Relaxed structures: In0.6875Al0.0625Ga0.25As/InAs0.4375P0.5625 on InP(001)

Each layer is strained to the substrate's lattice, and an alloy is one quasirandom cell.

A superlattice of the two layers (Al2As33Ga5In41P15), relaxed in r2SCAN:
96
Lattice="8.3226 0 0 0 8.3226 0 0 0 36.2535" pbc="T T T"
Al 4.165 4.169 0.659
Ga 8.319 4.206 0.695
In 0.008 8.278 0.742
In 4.154 8.319 0.711
As 2.091 4.185 2.038
As 6.232 4.175 2.032
As 2.09 8.303 2.304
As 6.234 8.314 2.28
In 2.079 2.169 3.716
In 6.244 2.165 3.712
In 6.234 6.159 3.741
In 2.09 6.153 3.785
As 4.165 2.19 5.293
As 8.32 2.189 5.294
As 8.3 6.137 5.342
As 4.187 6.137 5.359
In 4.187 0.028 6.788
In 8.298 0.022 6.782
Ga 4.182 4.136 6.771
Ga 8.303 4.14 6.767
As 2.081 4.153 8.083
As 6.243 4.071 8.176
As 2.079 8.319 8.313
As 6.245 0.107 8.407
In 2.083 2.154 9.763
Ga 6.243 2.165 9.762
In 2.081 6.159 9.761
In 6.24 6.176 9.76
As 4.26 2.204 11.237
As 8.227 2.2 11.234
As 4.161 6.131 11.334
As 8.321 6.134 11.332
In 4.185 0.03 12.728
In 8.298 0.031 12.728
Al 4.178 4.144 12.748
Ga 8.302 4.141 12.748
As 2.08 4.127 14.095
As 6.239 4.154 14.127
As 2.079 0.023 14.263
As 6.243 0.007 14.318
In 2.072 6.192 15.739
In 2.079 2.124 15.799
In 6.242 2.141 15.806
In 6.251 6.182 15.786
As 4.15 6.202 17.326
As 0 2.116 17.375
As 4.16 2.116 17.374
As 0.012 6.205 17.353
In 4.193 8.302 18.874
In 8.289 8.317 18.894
In 0.011 4.166 18.986
In 4.15 4.178 18.971
P 6.235 4.173 20.432
As 2.088 8.31 20.427
P 6.233 8.307 20.399
P 2.087 4.173 20.467
In 6.207 2.071 21.871
In 6.239 6.247 21.912
In 2.12 2.11 21.951
In 2.081 6.212 21.99
P 4.191 2.082 23.426
As 8.297 2.081 23.442
P 4.187 6.238 23.426
P 8.295 6.237 23.426
In 4.21 4.161 24.905
In 4.205 8.32 24.897
In 8.272 4.21 24.959
In 8.277 8.269 24.952
As 2.097 8.304 26.446
As 2.096 4.177 26.455
P 6.223 4.176 26.458
P 6.223 8.305 26.451
In 6.237 2.079 27.905
In 2.08 2.073 27.998
In 2.13 6.247 28.049
In 6.196 6.24 27.955
As 4.189 2.074 29.528
As 8.29 2.075 29.526
P 4.193 6.245 29.525
As 8.295 6.246 29.524
In 4.177 4.207 31.042
In 8.311 4.162 31.093
In 4.215 8.273 31.057
In 8.266 8.32 31.107
P 2.099 4.178 32.519
P 6.226 4.174 32.549
As 2.096 8.305 32.599
P 6.223 8.304 32.63
In 6.191 2.113 34.039
In 2.135 2.156 34.053
In 2.084 6.164 34.106
In 6.239 6.201 34.088
As 0 2.173 35.565
P 4.165 2.182 35.591
P 4.166 6.143 35.583
P 8.319 6.143 35.575
